Relaxed structures from a DFT study of an O vacancy near the interface of amorphous HfO2 on amorphous InGaZnO4

They can include metastable forms and reference structures, such as a clean host or a free molecule. Learned potentials proposed many of the starting structures, and made any amorphous part.

A periodic cell (Ga40Hf80In40O319Zn40), relaxed in HSE06:
519
Lattice="11 11 0 -11 11 0 0 0 26.3517" pbc="T T T"
O -3.122 12.075 0.047
O -4.944 8.381 0.107
O 6.046 8.404 0.115
O 7.847 12.028 0.07
In -9.276 9.292 0.232
In 1.694 9.318 0.193
O 4.35 16.716 0.435
O 4.289 5.739 0.486
O -5.803 11.039 0.453
O 5.163 11.076 0.483
O -0.956 5.748 0.746
O -7.571 8.256 0.667
O 3.413 8.303 0.666
Ga 0.87 15.317 0.715
In -1.535 2.24 0.837
Ga 1.137 4.401 0.834
In -1.444 13.115 0.9
O -0.607 16.603 0.886
O 0.16 7.973 1.035
Zn -5.699 12.984 0.995
Zn 5.22 13.01 1.019
O 0.2 18.966 1.115
O -3.336 9.789 1.485
O 7.662 9.761 1.536
Zn -4.049 7.49 1.61
Zn 6.998 7.522 1.609
O -3.867 5.419 1.712
O -3.817 16.413 1.716
In -6.16 9.533 1.803
In 4.806 9.554 1.815
O -10.245 10.293 1.831
In -1.309 9.482 1.872
O 0.752 10.232 1.874
In -9.06 11.994 1.912
In -1.284 20.572 1.851
In 1.856 11.988 1.993
O 0.778 13.824 1.98
O 1.841 16.339 1.984
Ga 0.656 6.51 2.097
Zn -3.695 11.573 2.094
Zn 7.277 11.583 2.057
O 1.138 2.964 2.17
Ga -2.055 5.533 2.22
O -7.234 12.998 2.241
O 3.641 13.085 2.231
Ga -1.994 16.495 2.234
In 3.624 17.578 2.214
In 3.659 6.566 2.277
O -2.195 18.441 2.316
O -2.29 7.508 2.413
O -4.343 13.394 2.394
O 6.635 13.418 2.351
Ga 0.634 17.734 2.44
O -1.72 3.652 2.588
O 9.276 11.887 2.633
O -1.752 14.643 2.616
O -1.716 11.827 2.652
O -5.663 7.728 2.795
O 5.37 7.746 2.784
O -7.797 10.358 2.845
O 3.156 10.335 2.89
Zn 2.936 14.725 2.912
Zn -4.824 15.185 2.909
Zn 6.171 15.189 2.934
O 1.921 7.573 2.996
O 1.96 18.783 3.125
Zn 3.012 3.467 3.155
O 4.438 4.823 3.44
O -5.106 10.768 3.402
O 5.845 10.836 3.386
O -0.524 5.917 3.502
Ga 1.561 9.377 3.496
O 4.474 15.857 3.471
Ga -9.405 9.57 3.576
O -0.541 16.899 3.631
Zn 4.2 11.856 3.737
In 0.106 3.9 3.799
Zn -6.728 11.787 3.755
Zn 8.176 13.458 3.802
In 0.111 14.812 3.785
O -0.587 9.263 3.924
Zn -2.825 13.467 3.876
O -0.644 20.297 3.908
O -9.76 11.59 4.093
O 1.199 11.771 4.113
O -3.305 5.963 4.545
In -1.829 7.566 4.514
In -1.844 18.599 4.505
O 1.988 4.144 4.638
In -0.784 11.355 4.575
In 10.211 11.39 4.572
O 1.986 15 4.6
O -3.33 17.022 4.558
In -5.174 7.177 4.748
In 5.844 7.257 4.764
Ga 6.868 10.408 4.824
O 3.727 6.9 4.886
Ga -4.127 10.342 4.869
O -3.671 8.62 5.032
O 7.346 8.69 4.967
O -4.243 14.306 5.027
O 6.795 14.271 5.012
O 3.706 17.84 4.951
O -0.756 2.658 5.186
O -2.807 11.653 5.236
O 8.199 11.69 5.222
O -0.869 13.682 5.194
O 2.002 9.374 5.343
O -8.95 9.41 5.437
O -7.268 12.692 5.367
O 3.76 12.667 5.417
In 3.625 15.846 5.542
In 3.648 4.935 5.572
Ga -3.729 4.801 5.899
Ga -3.746 15.837 5.897
Zn 5.455 13.16 6.044
Ga -7.986 8.013 6.133
Ga 3.021 8.05 6.099
In -8.983 11.593 6.087
In 2.003 11.616 6.051
Zn -5.576 13.161 6.053
O -5.349 5.608 6.303
O 5.637 5.661 6.3
O -5.026 11.086 6.314
O 6.002 11.095 6.311
O -1.049 7.467 6.456
O -0.032 10.728 6.484
O -1.07 18.496 6.459
O -0.043 21.745 6.485
O -6.241 8.475 6.726
O 4.776 8.494 6.683
Zn 0.399 8.776 6.743
Zn 0.396 19.789 6.76
Ga -0.342 3.044 6.941
Ga -0.383 14.051 6.935
Ga -3.261 11.973 7.086
Ga 7.755 11.982 7.078
O 0.083 4.753 7.448
O -2.664 4.884 7.407
O 1.864 7.421 7.356
Ga 4.879 10.168 7.441
O 0.061 15.755 7.444
O -2.682 15.901 7.405
O 1.831 18.419 7.386
Ga -6.119 10.145 7.47
O 1.014 1.909 7.598
O 3.316 4.524 7.57
Ga -1.232 6.075 7.595
O 3.107 10.646 7.637
O 0.985 12.918 7.581
O 3.293 15.509 7.559
Ga -1.24 17.09 7.584
Zn -5.444 6.959 7.725
Zn 5.538 6.991 7.741
O -7.863 10.707 7.699
O -4.531 13.244 7.692
O 6.49 13.252 7.693
O -1.789 2.167 7.76
O -1.814 13.163 7.772
Zn 1.755 5.611 8.091
O -2.549 10.584 8.065
O 8.453 10.598 8.071
Zn 1.74 16.602 8.088
In -0.607 11.372 8.418
In 10.394 11.377 8.428
O -3.819 7.285 8.699
O 7.171 7.307 8.698
O 0.587 9.509 8.819
O 0.591 20.527 8.829
In -3.193 3.451 8.931
In -3.208 14.457 8.924
O -5.25 10.415 9.034
O 5.73 10.423 9.015
Zn 2.024 13.267 9.136
Zn 2.034 2.254 9.163
Ga 2.365 9.987 9.228
Ga 4.205 15.534 9.247
Ga 4.207 4.542 9.267
O 4.502 6.45 9.266
O -0.759 6.659 9.334
In -3.45 9.196 9.269
In 7.542 9.216 9.27
Ga -8.63 9.993 9.253
O 4.505 17.432 9.256
O -0.77 17.666 9.331
Zn 5.504 12.393 9.445
Zn -5.503 12.389 9.451
O 3.933 13.684 9.533
O -7.064 13.689 9.552
O -7.374 8.902 10.01
O 3.617 8.911 10.016
O -4.9 15.494 9.996
O 6.105 15.478 9.995
O 2.398 5.396 10.109
Ga -0.111 8.321 10.064
O 2.389 16.396 10.103
Ga -0.114 19.325 10.06
O 2.143 11.469 10.236
O -8.851 11.464 10.276
O -3.833 12.965 10.286
O 7.177 12.953 10.288
O -0.912 11.892 10.378
O 10.094 11.902 10.389
In -4.683 6.597 10.549
Ga 3.147 7.139 10.549
Ga 3.147 18.131 10.537
O -1.997 3.959 10.615
In 6.317 6.615 10.553
O -1.734 9.009 10.595
O -2.019 14.965 10.619
O -1.736 20.021 10.594
Ga -1.388 5.686 10.79
Ga -1.395 16.689 10.785
O 1.36 2.752 10.946
O 1.358 13.752 10.928
O 1.38 7.892 11.068
O -4.529 8.773 11.082
O 6.465 8.793 11.079
Ga -6.096 9.834 11.111
Ga 4.892 9.843 11.115
O 1.378 18.897 11.064
O -5.978 11.662 11.295
O 5.016 11.669 11.288
In -2.669 11.691 11.369
In 8.339 11.684 11.38
Zn 0.646 11.621 11.537
Ga 1.698 4.407 11.632
O -2.838 6.432 11.614
Zn -10.355 11.613 11.554
In -7.62 12.848 11.573
In 3.369 12.85 11.552
Ga 1.691 15.406 11.623
O -2.839 17.443 11.612
Zn -4.216 14.379 11.695
Zn 6.773 14.361 11.697
O -0.006 5.21 11.902
O -6.467 6.731 11.863
O 4.535 6.738 11.871
O -0.016 16.205 11.898
O 3.473 14.918 12.147
O 3.48 3.921 12.157
In -1.139 3.25 12.482
In -2.425 8.454 12.535
In -1.148 14.256 12.486
In -2.416 19.455 12.538
O 0.296 9.961 12.555
O 0.284 20.953 12.566
O -6.768 9.417 12.794
O 4.234 9.425 12.802
Ga 4.455 5.231 12.892
O -3.069 13.182 12.892
O 7.933 13.178 12.898
Ga 4.448 16.225 12.885
Ga 1.043 8.331 12.954
O -2.923 10.515 13
O 8.087 10.513 13.014
Ga 1.042 19.325 12.952
O 6.169 15.531 13.144
O -0.225 1.57 13.187
O -0.222 12.577 13.176
O -4.823 15.539 13.152
O -0.62 7.492 13.345
O -8.364 12.028 13.321
O 2.632 12.032 13.306
O -0.621 18.485 13.348
O 2.002 6.71 13.449
O 1.999 17.706 13.447
Zn -5.474 8.278 13.512
Zn 5.531 8.29 13.523
O 1.155 3.921 13.595
O 1.155 14.923 13.588
Zn -3.258 5.802 13.708
Zn -3.256 16.81 13.724
O -3.771 7.644 13.832
O 7.232 7.65 13.833
Zn -0.712 10.739 13.943
O -1.614 4.621 13.986
Zn 10.283 10.731 13.959
O -1.62 15.624 13.994
Hf 0.223 5.737 14.125
Zn -7.742 10.329 14.148
Zn 3.256 10.343 14.149
Hf 0.221 16.733 14.128
Hf 1.426 2.127 14.469
Hf 1.432 13.131 14.465
Hf -3.579 11.98 14.626
Hf 7.426 11.979 14.637
O 4.255 5.531 14.717
O 1.842 8.867 14.74
O 4.25 16.528 14.711
O 1.838 19.862 14.741
O -5.347 13.271 15.084
O 5.66 13.266 15.087
Hf 2.982 7.156 15.268
O -6.289 8.218 15.336
O 4.715 8.219 15.346
Hf 2.98 18.152 15.265
O -2.031 10.904 15.369
O 8.969 10.899 15.391
Hf -5.34 15.248 15.41
Hf 5.659 15.247 15.403
O -10.338 11.322 15.517
O 0.668 11.328 15.503
O -3.66 5.195 15.654
O -4.91 10.837 15.719
O 6.097 10.838 15.732
O -2.566 13.369 15.714
O 8.441 13.364 15.727
O -3.661 16.2 15.674
O 1.645 5.68 15.823
O -8.127 13.624 15.847
O 2.877 13.629 15.845
O 1.64 16.681 15.823
O 0.101 2.791 15.943
O -0.797 6.02 15.908
O 0.1 13.802 15.933
O -0.802 17.017 15.914
O -7.659 10.746 16.054
O 3.346 10.759 16.055
Hf -1.82 4.284 16.189
Hf -1.821 15.281 16.201
Hf -6.483 12.266 16.526
Hf 4.529 12.271 16.539
Hf -0.999 1.162 16.586
Hf -0.997 12.168 16.565
Hf -9.693 9.742 16.718
Hf 1.307 9.746 16.715
Hf -5.156 9.043 16.785
Hf 5.847 9.046 16.795
O -3.491 8.031 16.943
O 7.518 8.045 16.954
O 2.4 7.867 17.137
O -0.195 8.263 17.134
O 2.398 18.867 17.137
O -0.198 19.264 17.142
O -5.617 15.294 17.346
O 5.395 15.288 17.338
Hf 0.595 6.415 17.442
Hf 0.59 17.413 17.445
Hf 1.756 3.354 17.482
Hf 1.765 14.355 17.483
O -0.124 4.344 17.654
O -0.123 15.341 17.659
O -0.515 10.612 17.793
O 10.483 10.609 17.822
O -2.695 4.624 17.948
O -5.907 7.419 17.918
O 5.099 7.418 17.931
O -5.161 12.475 18.041
O -2.694 15.626 17.97
Hf -1.96 8.751 18.138
O 5.861 12.479 18.054
Hf -4.254 6.116 18.166
Hf -4.255 17.115 18.179
Hf -1.956 19.756 18.155
O -1.672 1.966 18.322
O -1.665 12.973 18.295
O -7.539 13.283 18.261
O 3.48 13.285 18.259
O -8.749 10.275 18.353
O 2.254 10.266 18.352
O -5.908 9.928 18.514
O 5.099 9.933 18.521
O -3.053 10.394 18.537
O 2.094 5.148 18.554
O 7.958 10.399 18.569
O 2.093 16.156 18.551
O 1.02 2 18.674
O 1.041 12.986 18.659
Hf -7.463 8.506 19.012
Hf 3.542 8.508 19.021
O -2.869 7.189 19.218
Hf -5.793 14.213 19.156
Hf 5.232 14.219 19.165
O -2.879 18.193 19.23
Hf -1.17 3.752 19.302
O -0.416 6.142 19.321
Hf -1.177 14.76 19.307
O -0.423 17.146 19.326
Hf -1.321 11.392 19.639
O -5.185 5.303 19.694
O 1.664 7.775 19.689
Hf -4.694 11.25 19.738
Hf 9.678 11.4 19.665
Hf -8.454 11.847 19.69
Hf 2.564 11.845 19.682
O -5.158 16.287 19.718
O 1.658 18.778 19.689
Hf 6.316 11.26 19.758
O -1.011 9.038 19.944
O -1.018 20.007 19.98
O -4.171 13.504 20.168
O 6.837 13.517 20.208
Hf 1.371 5.774 20.373
O -6.455 12.271 20.37
O 4.559 12.272 20.376
Hf 1.362 16.773 20.369
O -2.393 4.747 20.496
O -8.014 9.92 20.615
O 3.007 9.926 20.608
O -10.468 11.18 20.627
O 0.538 11.18 20.612
O -2.357 15.761 20.559
O 0.398 4.05 20.75
O -6.755 7.591 20.656
O 4.257 7.594 20.668
O -1.281 13.175 20.743
O 0.413 15.035 20.723
O -1.294 2.191 20.79
O -6.832 14.827 20.799
O 4.155 14.821 20.785
Hf -1.747 6.624 20.921
O -2.904 11.163 20.902
O 8.105 11.171 20.93
Hf -1.754 17.669 20.936
Hf 0.792 9.132 21.029
Hf 0.805 20.129 21.04
O -5.015 9.903 21.422
O 5.99 9.921 21.448
O -8.74 13.013 21.389
O 2.278 12.996 21.386
Hf 4.658 5.718 21.604
Hf 4.643 16.704 21.577
O 0.147 7.036 21.737
Hf -3.504 14.553 21.739
O 0.149 18.035 21.749
Hf -3.44 3.555 21.786
Hf 0.381 2.246 21.908
O -3.052 7.805 21.873
Hf 0.388 13.228 21.866
O -3.085 18.825 21.889
O 2.535 5.93 21.984
O 2.525 16.925 21.982
Hf -6.816 9.208 22.245
O -4.518 5.197 22.262
Hf 4.185 9.221 22.252
Hf -6.885 13.321 22.322
Hf 4.13 13.323 22.32
O -4.504 16.218 22.306
Hf -3.104 9.77 22.377
Hf 7.902 9.78 22.402
O 2.082 8.687 22.581
O -0.938 9.571 22.552
O 2.079 19.679 22.602
O -0.931 20.579 22.59
O -2.081 5.528 22.829
O -6.966 11.203 22.831
O 4.03 11.218 22.848
O -4.853 13.431 22.879
O 6.162 13.426 22.899
O -2.068 16.649 22.891
O -5.924 7.361 23.079
O 5.09 7.384 23.105
O 4.14 4.279 23.218
O -2.296 13.893 23.221
O 4.132 15.272 23.204
O -2.308 2.899 23.337
Hf 1.527 6.976 23.443
Hf 1.523 17.96 23.449
O 0.613 0.836 23.483
Hf -3.805 6.713 23.518
O 0.602 11.823 23.456
O 0.4 14.385 23.524
O 0.372 3.394 23.588
Hf -3.781 17.738 23.58
O -2.518 11.12 23.988
O 8.498 11.117 24.024
O -3.805 8.774 24.082
O 7.248 8.771 24.12
O -7.755 13.085 24.274
O 3.261 13.104 24.305
Hf -1.293 15.394 24.315
Hf -1.306 4.441 24.418
Hf -0.623 10.429 24.356
Hf 10.393 10.448 24.382
O 0.048 6.065 24.535
O -7.037 9.247 24.501
O 3.942 9.26 24.503
O -4.906 11.339 24.572
O 6.104 11.297 24.583
Hf -3.691 12.999 24.567
Hf 7.283 12.98 24.603
O 0.071 17.03 24.589
O 2.936 6.349 24.701
O 2.942 17.333 24.692
O 0.601 8.672 24.843
O -5.143 5.806 24.884
Hf -6.896 11.225 24.855
Hf 4.108 11.23 24.877
O -5.156 16.837 24.936
O 0.605 19.641 24.89
Hf 1.208 2.108 25.048
Hf 1.204 13.045 25.018
O -2.583 6.341 25.149
Hf 4.069 4.358 25.184
Hf 3.997 15.349 25.168
Hf -6.431 7.404 25.326
O -2.556 17.393 25.3
Hf 4.533 7.439 25.352
O -2.764 14.626 25.554
O -2.715 3.558 25.708
O -5.415 14.061 25.744
Hf -0.938 7.31 25.778
O -1.744 9.263 25.839
Hf -3.76 10.033 25.767
Hf 7.268 10.014 25.795
O 5.568 14.067 25.75
O -0.259 0.904 25.919
O -0.21 11.785 25.924
O -0.272 14.32 25.933
Hf -0.859 18.279 25.862
O -1.689 20.27 25.905
O 2.247 14.691 25.989
O -0.119 3.456 26.093
O 2.395 3.621 26.067
O -8.64 11.364 26.12
O 2.365 11.374 26.127
Zn -4.146 4.821 26.247
Zn -4.065 15.879 26.236
